Relaxed structures from a DFT study of these cases:
- the reaction Mo(CO)6 → Mo(CO)5* + CO on amorphous TiO2 with 4.1 OH per nm²
- Mo(CO)6 adsorbed on amorphous TiO2 with 4.1 OH per nm²

They can include metastable forms and reference structures, such as a clean host or a free molecule. Learned potentials proposed many of the starting structures, and made any amorphous part.

A slab (C6H6MoO81Ti36), relaxed in r2SCAN+rVV10 with the first 47 atoms held:
130
Lattice="13 0 0 -6.5 11.2583 0 0 0 32.5" pbc="T T F"
O 7.145 3.862 6
O -3.152 5.491 6.403
O 4.19 3.112 6.476
O 3.922 0.177 6.751
Ti 8.773 4.061 6.781
O -2.293 8.465 6.923
O 9.6 2.466 7.042
Ti 5.65 3.967 7.07
Ti -2.344 6.75 7.476
Ti 3.905 1.723 7.724
O 5.365 5.664 7.66
Ti -2.189 10.043 7.885
O -0.652 6.258 7.987
Ti 9.406 1.253 8.396
O 8.118 4.448 8.43
O 4.618 8.38 8.356
O 4.009 11.092 8.418
O 5.609 2.754 8.466
O 7.615 0.843 8.588
O 2.293 1.978 8.579
O -0.467 9.516 8.633
O -3.709 9.711 8.83
Ti 5.281 6.845 9.042
O 4.681 0.531 9.054
O -3.212 6.684 9.059
O 7.301 7.459 9.077
O 1.489 4.777 9.332
O 6.505 10.214 9.358
Ti 4.756 9.804 9.48
Ti 6.247 1.338 9.596
Ti 8.244 5.801 9.605
Ti 0.102 5.889 9.558
Ti -5.104 9.102 9.731
O 9.808 2.031 9.946
O 3.756 6.204 9.909
Ti 1.299 1.832 10.098
Ti 0.307 9.35 10.187
O 2.165 9.78 10.227
O -0.526 1.768 10.281
O 6.402 5.481 10.282
O 0.693 7.411 10.531
Ti 2.87 4.807 10.566
O -1.097 5.112 10.661
O 4.293 3.589 10.766
O 5.373 8.192 10.752
O -0.17 11.157 10.923
O 1.778 0.325 10.963
O 6.787 2.575 11.066
Ti 10.986 1.422 11.198
O 8.902 5.039 11.156
O 1.812 3.079 11.345
O -1.383 8.982 11.268
O 4.391 10.72 11.275
Ti 5.807 4.259 11.445
O -4.384 8.755 11.43
Ti -2.454 4.952 11.837
Ti 2.662 10.131 11.958
O 8.791 0.732 12.149
O 10.701 3.056 12.145
O 1.957 5.52 12.101
Ti 1.505 7.297 12.3
Ti -2.827 8.582 12.33
O 4.683 5.587 12.366
Ti 5.07 7.502 12.36
O 3.121 8.13 12.359
O 0.932 9.36 12.432
O -2.442 6.765 12.532
Ti -0.752 10.437 12.618
Ti 2.143 0.089 12.732
Ti 7.482 1.861 12.67
O -2.699 10.626 12.711
O 6.796 6.99 12.989
O 11.9 1.182 13.093
Ti 1.863 3.393 13.214
O 6.342 3.899 13.313
O 6.292 0.751 13.44
O 5.448 8.983 13.462
O 2.127 1.644 13.604
O -5.59 10.341 13.621
O -2.242 4.744 13.794
Ti -1.467 3.001 13.884
O 0.244 3.686 13.929
O 0.494 6.903 13.866
O -1.186 9.152 13.94
Ti 5.4 10.8 13.921
H 0.261 5.968 13.992
Ti 7.32 8.365 14.008
O 3.464 10.489 14.023
O 8.389 2.612 14.134
O -3.782 8.184 14.063
O 3.252 4.015 14.222
Ti 4.775 4.95 14.195
Ti -2.938 6.435 14.428
O 4.378 6.685 14.669
H 7.069 0.383 15.012
O 8.511 5.625 15.019
Ti 7.487 4.161 15.057
Ti -0.406 8.288 15.303
O 10.781 2.413 15.39
O 1.358 8.888 15.406
O 4.426 0.64 15.505
O -1.641 6.852 15.545
O 7.844 0.356 15.602
Ti 2.682 10.052 15.642
O 5.866 4.644 15.682
O 6.727 8.126 15.694
O 5.772 11.133 15.658
Ti 9.054 1.876 15.809
Ti 5.017 7.573 16.146
H 6.266 10.479 16.175
O 3.962 8.996 16.424
C 4.018 0.982 16.514
O 8.16 3.208 16.543
O 9.811 0.348 16.831
O -0.951 9.131 16.825
H 10.782 0.327 16.867
O 1.409 3.745 16.879
H -1.717 8.812 17.312
C 2.072 2.966 17.384
H 5.428 5.713 17.645
O 4.994 6.577 17.639
O -5.504 10.604 18
C 1.799 0.155 18.118
Mo 3.258 1.567 18.322
C 4.766 2.956 18.526
O 5.607 3.716 18.656
C 4.441 0.176 19.27
O -1.413 10.66 19.802
C 2.465 2.141 20.133
O 2.015 2.457 21.132

A slab (C6H6MoO81Ti36), relaxed in r2SCAN+rVV10 with the first 47 atoms held:
130
Lattice="13 0 0 -6.5 11.2583 0 0 0 32.5" pbc="T T F"
O 7.145 3.862 6
O -3.152 5.491 6.403
O 4.19 3.112 6.476
O 3.922 0.177 6.751
Ti 8.773 4.061 6.781
O -2.293 8.465 6.923
O 9.6 2.466 7.042
Ti 5.65 3.967 7.07
Ti -2.344 6.75 7.476
Ti 3.905 1.723 7.724
O 5.365 5.664 7.66
Ti -2.189 10.043 7.885
O -0.652 6.258 7.987
Ti 9.406 1.253 8.396
O 8.118 4.448 8.43
O 4.618 8.38 8.356
O 4.009 11.092 8.418
O 5.609 2.754 8.466
O 7.615 0.843 8.588
O 2.293 1.978 8.579
O -0.467 9.516 8.633
O -3.709 9.711 8.83
Ti 5.281 6.845 9.042
O 4.681 0.531 9.054
O -3.212 6.684 9.059
O 7.301 7.459 9.077
O 1.489 4.777 9.332
O 6.505 10.214 9.358
Ti 4.756 9.804 9.48
Ti 6.247 1.338 9.596
Ti 8.244 5.801 9.605
Ti 0.102 5.889 9.558
Ti -5.104 9.102 9.731
O 9.808 2.031 9.946
O 3.756 6.204 9.909
Ti 1.299 1.832 10.098
Ti 0.307 9.35 10.187
O 2.165 9.78 10.227
O -0.526 1.768 10.281
O 6.402 5.481 10.282
O 0.693 7.411 10.531
Ti 2.87 4.807 10.566
O -1.097 5.112 10.661
O 4.293 3.589 10.766
O 5.373 8.192 10.752
O -0.17 11.157 10.923
O 1.778 0.325 10.963
O 6.781 2.573 11.079
Ti 10.986 1.423 11.198
O 8.902 5.042 11.156
O 1.816 3.074 11.35
O -1.392 8.985 11.258
O 4.388 10.723 11.274
Ti 5.805 4.261 11.449
O -4.389 8.752 11.429
Ti -2.452 4.95 11.836
Ti 2.663 10.126 11.957
O 10.697 3.054 12.15
O 1.956 5.521 12.098
O 8.786 0.728 12.153
Ti 1.503 7.295 12.301
O 3.117 8.138 12.348
Ti -2.831 8.578 12.328
O 4.669 5.595 12.352
Ti 5.059 7.509 12.362
O 0.928 9.358 12.429
O -2.437 6.765 12.525
Ti -0.755 10.425 12.611
Ti 2.14 0.086 12.734
Ti 7.472 1.843 12.677
O -2.706 10.619 12.725
O 6.78 6.982 13.003
O 11.906 1.18 13.094
Ti 1.878 3.382 13.221
O 6.31 3.915 13.333
O 6.279 0.727 13.445
O 5.448 8.988 13.459
O 2.159 1.636 13.621
O -5.596 10.336 13.611
O -2.207 4.753 13.788
Ti -1.461 3.001 13.883
O 0.257 3.668 13.923
O 0.501 6.909 13.87
O -1.196 9.128 13.92
Ti 5.404 10.801 13.923
H 0.271 5.974 13.999
Ti 7.311 8.355 14.018
O 3.466 10.488 14.021
O 8.367 2.622 14.128
O -3.79 8.167 14.056
O 3.248 4.032 14.24
Ti 4.76 4.989 14.182
Ti -2.921 6.436 14.425
O 4.311 6.726 14.618
H 7.066 0.395 15.017
O 8.542 5.603 15
Ti 7.46 4.187 15.059
Ti -0.415 8.305 15.308
O 10.77 2.42 15.383
O 1.345 8.902 15.431
O 7.85 0.363 15.594
O -1.635 6.862 15.557
Ti 2.686 10.061 15.641
O 5.33 1.999 15.709
O 5.884 4.829 15.673
O 6.696 8.093 15.694
O 5.789 11.113 15.669
Ti 9.038 1.894 15.801
Ti 4.98 7.544 16.127
H 6.277 10.412 16.126
O 3.968 8.997 16.409
O -4.266 10.264 16.43
O 8.134 3.223 16.538
C 4.592 1.831 16.567
O 9.814 0.36 16.817
O 1.097 3.441 16.792
O -1.006 9.201 16.784
H 10.785 0.345 16.853
C -3.912 11.168 17.038
C 1.887 2.746 17.232
H -1.831 8.924 17.193
O 4.886 6.583 17.647
H 5.316 5.719 17.664
Mo 3.286 1.508 18.093
C 4.663 0.296 19.032
C 4.103 3.127 19.075
C 1.937 1.141 19.611
O 4.597 4.021 19.582
O -1.085 10.894 19.577
O 1.172 0.927 20.428

A slab (C6H6MoO81Ti36), relaxed in r2SCAN+rVV10 with the first 47 atoms held:
130
Lattice="13 0 0 -6.5 11.2583 0 0 0 32.5" pbc="T T F"
O 7.145 3.862 6
O -3.152 5.491 6.403
O 4.19 3.112 6.476
O 3.922 0.177 6.751
Ti 8.773 4.061 6.781
O -2.293 8.465 6.923
O 9.6 2.466 7.042
Ti 5.65 3.967 7.07
Ti -2.344 6.75 7.476
Ti 3.905 1.723 7.724
O 5.365 5.664 7.66
Ti -2.189 10.043 7.885
O -0.652 6.258 7.987
Ti 9.406 1.253 8.396
O 8.118 4.448 8.43
O 4.618 8.38 8.356
O 4.009 11.092 8.418
O 5.609 2.754 8.466
O 7.615 0.843 8.588
O 2.293 1.978 8.579
O -0.467 9.516 8.633
O -3.709 9.711 8.83
Ti 5.281 6.845 9.042
O 4.681 0.531 9.054
O -3.212 6.684 9.059
O 7.301 7.459 9.077
O 1.489 4.777 9.332
O 6.505 10.214 9.358
Ti 4.756 9.804 9.48
Ti 6.247 1.338 9.596
Ti 8.244 5.801 9.605
Ti 0.102 5.889 9.558
Ti -5.104 9.102 9.731
O 9.808 2.031 9.946
O 3.756 6.204 9.909
Ti 1.299 1.832 10.098
Ti 0.307 9.35 10.187
O 2.165 9.78 10.227
O -0.526 1.768 10.281
O 6.402 5.481 10.282
O 0.693 7.411 10.531
Ti 2.87 4.807 10.566
O -1.097 5.112 10.661
O 4.293 3.589 10.766
O 5.373 8.192 10.752
O -0.17 11.157 10.923
O 1.778 0.325 10.963
O 6.781 2.573 11.079
Ti 10.986 1.423 11.198
O 8.902 5.039 11.155
O 1.815 3.075 11.35
O -1.394 8.986 11.253
O 4.388 10.723 11.273
Ti 5.805 4.262 11.449
O -4.389 8.759 11.431
Ti -2.452 4.95 11.836
Ti 2.664 10.125 11.956
O 1.956 5.521 12.098
O 8.789 0.729 12.152
O 10.698 3.054 12.15
Ti 1.504 7.295 12.301
O 3.118 8.138 12.349
Ti -2.828 8.579 12.328
O 4.67 5.595 12.352
Ti 5.061 7.51 12.363
O 0.928 9.358 12.429
O -2.442 6.765 12.524
Ti -0.755 10.427 12.608
Ti 2.141 0.087 12.734
Ti 7.476 1.843 12.676
O -2.703 10.625 12.724
O 6.782 6.985 13.001
O 11.906 1.18 13.094
Ti 1.878 3.384 13.221
O 6.312 3.917 13.333
O 6.286 0.724 13.445
O 5.45 8.992 13.456
O 2.163 1.638 13.618
O -5.593 10.34 13.622
O -2.205 4.754 13.788
Ti -1.46 3.002 13.884
O 0.259 3.667 13.929
O 0.503 6.911 13.87
O -1.202 9.118 13.907
Ti 5.403 10.803 13.926
H 0.276 5.976 14.003
Ti 7.313 8.358 14.017
O 3.465 10.49 14.025
O 8.368 2.621 14.129
O -3.789 8.17 14.06
O 3.247 4.036 14.241
Ti 4.761 4.989 14.183
Ti -2.921 6.437 14.425
O 4.316 6.727 14.619
H 7.065 0.397 15.02
O 8.541 5.604 15
Ti 7.46 4.186 15.058
Ti -0.423 8.311 15.306
O 10.77 2.423 15.383
O 1.335 8.908 15.438
O 7.847 0.366 15.6
O -1.636 6.864 15.558
Ti 2.681 10.063 15.644
O 5.305 1.988 15.667
O 5.883 4.821 15.675
O 6.698 8.095 15.692
O 5.789 11.121 15.671
Ti 9.038 1.895 15.802
Ti 4.982 7.551 16.127
H 6.311 10.441 16.125
O 3.962 8.998 16.41
C 4.594 1.827 16.549
O 8.133 3.222 16.539
O -4.317 10.277 16.557
H 10.788 0.343 16.847
O 9.816 0.361 16.816
O 1.141 3.455 16.834
O -1.031 9.224 16.764
H -1.877 8.966 17.143
C -3.918 11.184 17.134
C 1.932 2.765 17.28
O 4.892 6.589 17.646
H 5.329 5.729 17.665
Mo 3.346 1.534 18.127
C 4.764 0.33 19.018
C 4.218 3.157 19.05
O 4.741 4.048 19.532
O -0.951 10.94 19.53
C 2.077 1.218 19.723
O 1.367 1.038 20.596

A slab (C6H6MoO81Ti36), relaxed in r2SCAN+rVV10 with the first 47 atoms held:
130
Lattice="13 0 0 -6.5 11.2583 0 0 0 32.5" pbc="T T F"
O 7.145 3.862 6
O -3.152 5.491 6.403
O 4.19 3.112 6.476
O 3.922 0.177 6.751
Ti 8.773 4.061 6.781
O -2.293 8.465 6.923
O 9.6 2.466 7.042
Ti 5.65 3.967 7.07
Ti -2.344 6.75 7.476
Ti 3.905 1.723 7.724
O 5.365 5.664 7.66
Ti -2.189 10.043 7.885
O -0.652 6.258 7.987
Ti 9.406 1.253 8.396
O 8.118 4.448 8.43
O 4.618 8.38 8.356
O 4.009 11.092 8.418
O 5.609 2.754 8.466
O 7.615 0.843 8.588
O 2.293 1.978 8.579
O -0.467 9.516 8.633
O -3.709 9.711 8.83
Ti 5.281 6.845 9.042
O 4.681 0.531 9.054
O -3.212 6.684 9.059
O 7.301 7.459 9.077
O 1.489 4.777 9.332
O 6.505 10.214 9.358
Ti 4.756 9.804 9.48
Ti 6.247 1.338 9.596
Ti 8.244 5.801 9.605
Ti 0.102 5.889 9.558
Ti -5.104 9.102 9.731
O 9.808 2.031 9.946
O 3.756 6.204 9.909
Ti 1.299 1.832 10.098
Ti 0.307 9.35 10.187
O 2.165 9.78 10.227
O -0.526 1.768 10.281
O 6.402 5.481 10.282
O 0.693 7.411 10.531
Ti 2.87 4.807 10.566
O -1.097 5.112 10.661
O 4.293 3.589 10.766
O 5.373 8.192 10.752
O -0.17 11.157 10.923
O 1.778 0.325 10.963
O 6.781 2.573 11.079
Ti 10.986 1.422 11.198
O 8.902 5.039 11.155
O -1.393 8.986 11.256
O 4.389 10.722 11.275
O 1.814 3.074 11.35
Ti 5.805 4.261 11.449
O -4.39 8.757 11.431
Ti -2.452 4.949 11.836
Ti 2.664 10.126 11.956
O 10.697 3.054 12.15
O 1.956 5.521 12.099
O 8.788 0.728 12.152
Ti 1.504 7.295 12.301
O 3.118 8.137 12.35
Ti -2.83 8.578 12.329
O 4.671 5.594 12.353
Ti 5.061 7.509 12.362
O 0.929 9.358 12.429
O -2.442 6.765 12.524
Ti -0.756 10.426 12.609
Ti 2.14 0.086 12.734
Ti 7.474 1.843 12.675
O -2.705 10.623 12.725
O 6.783 6.984 13
O 11.905 1.181 13.092
Ti 1.878 3.384 13.222
O 6.314 3.915 13.332
O 6.283 0.725 13.443
O 5.45 8.988 13.459
O 2.164 1.638 13.618
O -5.595 10.34 13.62
O -2.203 4.754 13.787
Ti -1.459 3.001 13.883
O 0.26 3.664 13.934
O 0.502 6.912 13.87
O -1.199 9.122 13.912
Ti 5.4 10.802 13.922
H 0.276 5.978 14.005
Ti 7.314 8.357 14.017
O 3.463 10.488 14.022
O 8.369 2.619 14.129
O -3.788 8.17 14.06
O 3.249 4.033 14.239
Ti 4.763 4.988 14.184
Ti -2.921 6.436 14.425
O 4.32 6.725 14.623
H 7.065 0.394 15.022
O 8.542 5.602 14.999
Ti 7.461 4.184 15.058
Ti -0.424 8.31 15.31
O 10.77 2.423 15.383
O 1.335 8.905 15.444
O 7.849 0.363 15.599
O -1.636 6.861 15.557
Ti 2.682 10.06 15.643
O 5.32 1.976 15.678
O 5.885 4.816 15.675
O 6.705 8.093 15.693
O 5.783 11.125 15.666
Ti 9.039 1.893 15.801
Ti 4.987 7.551 16.128
H 6.329 10.466 16.12
O 3.965 8.997 16.408
O 8.135 3.22 16.539
C 4.613 1.822 16.564
O -4.387 10.358 16.558
H 10.789 0.34 16.844
O 9.817 0.358 16.815
O 1.245 3.584 16.842
O -1.038 9.219 16.769
C -3.963 11.248 17.143
H -1.876 8.949 17.156
C 2.001 2.857 17.291
O 4.898 6.591 17.648
H 5.339 5.733 17.674
Mo 3.358 1.565 18.142
C 4.716 0.301 19.042
C 4.3 3.154 19.054
O 4.868 4.027 19.521
O -1.037 10.876 19.563
C 2.069 1.309 19.735
O 1.346 1.165 20.605

A slab (C6H6MoO81Ti36), relaxed in r2SCAN+rVV10 with the first 47 atoms held:
130
Lattice="13 0 0 -6.5 11.2583 0 0 0 32.5" pbc="T T F"
O 7.145 3.862 6
O -3.152 5.491 6.403
O 4.19 3.112 6.476
O 3.922 0.177 6.751
Ti 8.773 4.061 6.781
O -2.293 8.465 6.923
O 9.6 2.466 7.042
Ti 5.65 3.967 7.07
Ti -2.344 6.75 7.476
Ti 3.905 1.723 7.724
O 5.365 5.664 7.66
Ti -2.189 10.043 7.885
O -0.652 6.258 7.987
Ti 9.406 1.253 8.396
O 8.118 4.448 8.43
O 4.618 8.38 8.356
O 4.009 11.092 8.418
O 5.609 2.754 8.466
O 7.615 0.843 8.588
O 2.293 1.978 8.579
O -0.467 9.516 8.633
O -3.709 9.711 8.83
Ti 5.281 6.845 9.042
O 4.681 0.531 9.054
O -3.212 6.684 9.059
O 7.301 7.459 9.077
O 1.489 4.777 9.332
O 6.505 10.214 9.358
Ti 4.756 9.804 9.48
Ti 6.247 1.338 9.596
Ti 8.244 5.801 9.605
Ti 0.102 5.889 9.558
Ti -5.104 9.102 9.731
O 9.808 2.031 9.946
O 3.756 6.204 9.909
Ti 1.299 1.832 10.098
Ti 0.307 9.35 10.187
O 2.165 9.78 10.227
O -0.526 1.768 10.281
O 6.402 5.481 10.282
O 0.693 7.411 10.531
Ti 2.87 4.807 10.566
O -1.097 5.112 10.661
O 4.293 3.589 10.766
O 5.373 8.192 10.752
O -0.17 11.157 10.923
O 1.778 0.325 10.963
O 6.781 2.572 11.078
Ti 10.989 1.428 11.196
O 8.9 5.036 11.154
O 1.8 3.09 11.335
O -1.381 8.978 11.283
O 4.389 10.728 11.271
Ti 5.806 4.259 11.447
O -4.399 8.756 11.433
Ti -2.454 4.952 11.835
Ti 2.668 10.131 11.954
O 10.702 3.057 12.148
O 1.966 5.515 12.105
O 8.772 0.722 12.158
Ti 1.514 7.301 12.285
Ti -2.842 8.577 12.325
O 4.683 5.593 12.363
Ti 5.073 7.508 12.364
O 3.13 8.139 12.356
O 0.936 9.346 12.42
O -2.454 6.765 12.523
Ti -0.741 10.402 12.645
Ti 2.161 0.09 12.73
Ti 7.456 1.839 12.682
O -2.695 10.595 12.738
O 6.795 6.991 13.004
O 11.931 1.194 13.086
Ti 1.879 3.414 13.209
O 6.319 3.899 13.325
O 5.469 9.002 13.444
O 6.26 0.738 13.469
O 2.202 1.665 13.55
O -5.574 10.359 13.64
O -2.207 4.754 13.788
O 0.458 6.886 13.807
Ti -1.448 3.008 13.879
H 0.251 5.946 13.937
Ti 5.425 10.816 13.915
O 0.274 3.676 13.969
Ti 7.321 8.373 14.013
O -1.138 9.154 13.997
O 3.496 10.514 14.012
O 8.377 2.613 14.127
O -3.781 8.191 14.058
O 3.235 4.056 14.248
Ti 4.77 4.971 14.194
Ti -2.937 6.439 14.423
O 4.369 6.719 14.643
H 7.079 0.377 15.023
O 8.516 5.617 15.003
Ti 7.475 4.168 15.052
Ti -0.326 8.23 15.321
O 1.409 8.923 15.287
O 10.792 2.424 15.377
O 7.862 0.363 15.602
O -1.67 6.859 15.553
Ti 2.707 10.078 15.62
O 5.865 4.698 15.683
O 6.718 8.147 15.702
O 5.769 11.112 15.672
Ti 9.056 1.893 15.804
Ti 5.001 7.58 16.136
H 6.288 10.433 16.128
O 1.512 1.715 16.393
O 3.955 8.997 16.437
O 8.149 3.218 16.534
O 0.997 6.427 16.569
O 9.832 0.377 16.824
H 10.805 0.356 16.839
O -0.775 9.053 16.877
C 1.285 2.544 17.141
C 1.02 5.517 17.269
H -1.606 8.865 17.322
H 5.335 5.681 17.565
O 4.934 6.56 17.618
O 10.803 3.795 18.179
C -1.067 3.862 18.316
Mo 0.97 3.973 18.587
C 3.013 4.005 18.834
O 4.146 3.97 18.961
C 0.827 2.469 19.992
C 0.74 5.355 20.093
O 0.732 1.642 20.771
O 0.623 6.12 20.929

A slab (C6H6MoO81Ti36), relaxed in r2SCAN+rVV10 with the first 47 atoms held:
130
Lattice="13 0 0 -6.5 11.2583 0 0 0 32.5" pbc="T T F"
O 7.145 3.862 6
O -3.152 5.491 6.403
O 4.19 3.112 6.476
O 3.922 0.177 6.751
Ti 8.773 4.061 6.781
O -2.293 8.465 6.923
O 9.6 2.466 7.042
Ti 5.65 3.967 7.07
Ti -2.344 6.75 7.476
Ti 3.905 1.723 7.724
O 5.365 5.664 7.66
Ti -2.189 10.043 7.885
O -0.652 6.258 7.987
Ti 9.406 1.253 8.396
O 8.118 4.448 8.43
O 4.618 8.38 8.356
O 4.009 11.092 8.418
O 5.609 2.754 8.466
O 7.615 0.843 8.588
O 2.293 1.978 8.579
O -0.467 9.516 8.633
O -3.709 9.711 8.83
Ti 5.281 6.845 9.042
O 4.681 0.531 9.054
O -3.212 6.684 9.059
O 7.301 7.459 9.077
O 1.489 4.777 9.332
O 6.505 10.214 9.358
Ti 4.756 9.804 9.48
Ti 6.247 1.338 9.596
Ti 8.244 5.801 9.605
Ti 0.102 5.889 9.558
Ti -5.104 9.102 9.731
O 9.808 2.031 9.946
O 3.756 6.204 9.909
Ti 1.299 1.832 10.098
Ti 0.307 9.35 10.187
O 2.165 9.78 10.227
O -0.526 1.768 10.281
O 6.402 5.481 10.282
O 0.693 7.411 10.531
Ti 2.87 4.807 10.566
O -1.097 5.112 10.661
O 4.293 3.589 10.766
O 5.373 8.192 10.752
O -0.17 11.157 10.923
O 1.778 0.325 10.963
O 6.78 2.572 11.078
Ti 10.989 1.429 11.197
O 8.9 5.036 11.154
O 1.801 3.089 11.336
O -1.383 8.979 11.28
O 4.389 10.729 11.272
Ti 5.807 4.259 11.446
O -4.396 8.757 11.432
Ti -2.454 4.953 11.836
Ti 2.667 10.133 11.954
O 10.703 3.057 12.149
O 1.966 5.516 12.104
O 8.77 0.723 12.158
Ti 1.514 7.3 12.285
Ti -2.839 8.578 12.328
O 4.683 5.592 12.362
Ti 5.071 7.507 12.363
O 3.13 8.139 12.356
O 0.934 9.347 12.418
O -2.454 6.765 12.525
Ti -0.742 10.404 12.642
Ti 2.158 0.087 12.73
Ti 7.455 1.841 12.683
O -2.695 10.599 12.738
O 6.792 6.988 13.006
O 11.93 1.195 13.089
Ti 1.876 3.41 13.209
O 6.319 3.896 13.324
O 5.465 8.999 13.445
O 6.26 0.738 13.469
O 2.192 1.661 13.555
O -5.577 10.355 13.639
O -2.212 4.753 13.789
O 0.455 6.885 13.804
Ti -1.45 3.009 13.882
H 0.25 5.944 13.935
Ti 5.425 10.814 13.914
O 0.271 3.681 13.967
Ti 7.316 8.368 14.018
O -1.15 9.144 13.984
O 3.495 10.515 14.01
O 8.381 2.615 14.126
O -3.786 8.188 14.06
O 3.235 4.051 14.245
Ti 4.769 4.969 14.193
Ti -2.938 6.438 14.426
O 4.362 6.714 14.644
H 7.077 0.378 15.025
O 8.514 5.616 15.008
Ti 7.474 4.168 15.053
Ti -0.329 8.233 15.313
O 1.4 8.938 15.268
O 10.795 2.429 15.385
O 7.861 0.366 15.604
O -1.668 6.857 15.553
Ti 2.704 10.08 15.617
O 5.863 4.698 15.682
O 6.707 8.143 15.705
O 5.764 11.1 15.673
Ti 9.056 1.894 15.802
Ti 4.991 7.573 16.139
H 6.271 10.411 16.128
O 1.429 1.782 16.393
O 3.942 8.989 16.436
O 8.146 3.215 16.534
O 1.024 6.48 16.555
O 9.833 0.378 16.822
H 10.805 0.356 16.836
O -0.78 9.062 16.865
C 1.198 2.609 17.142
C 1.019 5.575 17.264
H -1.611 8.875 17.311
H 5.312 5.67 17.573
O 4.916 6.552 17.62
O -2.263 4.106 18.075
C -1.138 4.066 18.255
Mo 0.894 4.046 18.584
C 2.935 4.026 18.86
O 4.067 3.983 18.988
C 0.642 2.544 19.98
C 0.693 5.442 20.08
O 0.483 1.72 20.751
O 0.594 6.221 20.907

A slab (H6O75Ti36), relaxed in r2SCAN+rVV10 with the first 47 atoms held:
117
Lattice="13 0 0 -6.5 11.2583 0 0 0 32.5" pbc="T T F"
O 7.145 3.862 6
O -3.152 5.491 6.403
O 4.19 3.112 6.476
O 3.922 0.177 6.751
Ti 8.773 4.061 6.781
O -2.293 8.465 6.923
O 9.6 2.466 7.042
Ti 5.65 3.967 7.07
Ti -2.344 6.75 7.476
Ti 3.905 1.723 7.724
O 5.365 5.664 7.66
Ti -2.189 10.043 7.885
O -0.652 6.258 7.987
Ti 9.406 1.253 8.396
O 8.118 4.448 8.43
O 4.618 8.38 8.356
O 4.009 11.092 8.418
O 5.609 2.754 8.466
O 7.615 0.843 8.588
O 2.293 1.978 8.579
O -0.467 9.516 8.633
O -3.709 9.711 8.83
Ti 5.281 6.845 9.042
O 4.681 0.531 9.054
O -3.212 6.684 9.059
O 7.301 7.459 9.077
O 1.489 4.777 9.332
O 6.505 10.214 9.358
Ti 4.756 9.804 9.48
Ti 6.247 1.338 9.596
Ti 8.244 5.801 9.605
Ti 0.102 5.889 9.558
Ti -5.104 9.102 9.731
O 9.808 2.031 9.946
O 3.756 6.204 9.909
Ti 1.299 1.832 10.098
Ti 0.307 9.35 10.187
O 2.165 9.78 10.227
O -0.526 1.768 10.281
O 6.402 5.481 10.282
O 0.693 7.411 10.531
Ti 2.87 4.807 10.566
O -1.097 5.112 10.661
O 4.293 3.589 10.766
O 5.373 8.192 10.752
O -0.17 11.157 10.923
O 1.778 0.325 10.963
O 6.781 2.569 11.074
Ti 10.989 1.424 11.197
O 8.902 5.039 11.155
O 1.808 3.08 11.344
O -1.387 8.984 11.262
O 4.386 10.726 11.276
Ti 5.808 4.258 11.444
O -4.388 8.756 11.432
Ti -2.453 4.949 11.837
Ti 2.659 10.131 11.96
O 10.704 3.055 12.147
O 1.959 5.52 12.099
O 8.765 0.723 12.162
Ti 1.507 7.296 12.299
Ti -2.826 8.578 12.327
O 4.685 5.587 12.365
Ti 5.069 7.502 12.36
O 3.123 8.13 12.36
O 0.93 9.359 12.43
O -2.441 6.763 12.528
Ti -0.754 10.434 12.617
Ti 2.145 0.085 12.73
Ti 7.454 1.85 12.686
O -2.698 10.621 12.719
O 6.796 6.986 12.992
O 11.909 1.182 13.091
Ti 1.872 3.389 13.216
O 6.338 3.894 13.316
O 6.25 0.751 13.465
O 5.453 8.984 13.454
O 2.154 1.643 13.593
O -5.589 10.34 13.619
O -2.224 4.746 13.793
Ti -1.457 2.999 13.883
O 0.258 3.674 13.949
O 0.496 6.903 13.859
O -1.184 9.137 13.925
Ti 5.403 10.798 13.916
H 0.26 5.968 13.983
Ti 7.324 8.364 14.003
O 3.47 10.484 14.022
O 8.382 2.607 14.133
O -3.777 8.181 14.061
O 3.254 4.029 14.217
Ti 4.782 4.953 14.192
Ti -2.926 6.435 14.428
O 4.382 6.693 14.661
H 7.069 0.373 15.023
O 8.525 5.623 15.014
Ti 7.496 4.163 15.059
Ti -0.403 8.298 15.306
O 10.784 2.405 15.381
O 1.369 8.875 15.414
O -1.634 6.859 15.547
O 7.856 0.346 15.595
Ti 2.691 10.045 15.643
O 5.88 4.667 15.681
O 6.732 8.143 15.694
O 5.78 11.106 15.661
Ti 9.058 1.871 15.804
Ti 5.023 7.568 16.14
H 6.27 10.41 16.125
O 3.972 8.991 16.431
O 8.177 3.212 16.54
O 9.82 0.344 16.826
O -0.954 9.19 16.784
H 10.791 0.326 16.866
H -1.806 9.042 17.203
H 5.369 5.659 17.541
O 5.01 6.554 17.622
